Relaxed crystal structures

In4Te3 (Pnnm), relaxed in r2SCAN+rVV10:
{"group": "Pnnm", "cell": {"a": 12.838, "b": 15.713, "c": 4.454}, "sites": [["In", "4g", 0.0257, 0.1852, 0], ["In", "4g", 0.1063, 0.4292, 0], ["In", "4g", 0.1456, 0.0375, 0], ["In", "4g", 0.1554, 0.7145, 0], ["Te", "4g", 0.3525, 0.4241, 0], ["Te", "4g", 0.3598, 0.0961, 0], ["Te", "4g", 0.3628, 0.7758, 0]]}

In4S3 (Pnnm), relaxed in r2SCAN+rVV10:
{"group": "Pnnm", "cell": {"a": 12.132, "b": 14.987, "c": 3.9}, "sites": [["In", "4g", 0.0275, 0.1889, 0], ["In", "4g", 0.106, 0.4242, 0], ["In", "4g", 0.1412, 0.0288, 0], ["In", "4g", 0.1618, 0.7062, 0], ["S", "4g", 0.3368, 0.4242, 0], ["S", "4g", 0.3394, 0.095, 0], ["S", "4g", 0.3572, 0.766, 0]]}

Ga4S3 (Pnnm), relaxed in r2SCAN+rVV10:
{"group": "Pnnm", "cell": {"a": 11.074, "b": 14.339, "c": 3.615}, "sites": [["Ga", "4g", 0.04, 0.197, 0], ["Ga", "4g", 0.1125, 0.4314, 0], ["Ga", "4g", 0.1478, 0.05, 0], ["Ga", "4g", 0.1505, 0.7147, 0], ["S", "4g", 0.3444, 0.4493, 0], ["S", "4g", 0.3499, 0.1096, 0], ["S", "4g", 0.3477, 0.7746, 0]]}

Ga4Se3 (Pnnm), relaxed in r2SCAN+rVV10:
{"group": "Pnnm", "cell": {"a": 11.385, "b": 14.509, "c": 3.831}, "sites": [["Ga", "4g", 0.0368, 0.194, 0], ["Ga", "4g", 0.111, 0.4327, 0], ["Ga", "4g", 0.147, 0.0504, 0], ["Ga", "4g", 0.1485, 0.7173, 0], ["Se", "4g", 0.3494, 0.4448, 0], ["Se", "4g", 0.3556, 0.1073, 0], ["Se", "4g", 0.3512, 0.7773, 0]]}

Al4Se3 (Pnnm), relaxed in r2SCAN+rVV10:
{"group": "Pnnm", "cell": {"a": 11.291, "b": 13.566, "c": 3.966}, "sites": [["Al", "4g", 0.0237, 0.1872, 0], ["Al", "4g", 0.0971, 0.4171, 0], ["Al", "4g", 0.1262, 0.0148, 0], ["Al", "4g", 0.1488, 0.6901, 0], ["Se", "4g", 0.3361, 0.4118, 0], ["Se", "4g", 0.3367, 0.0799, 0], ["Se", "4g", 0.3564, 0.7542, 0]]}
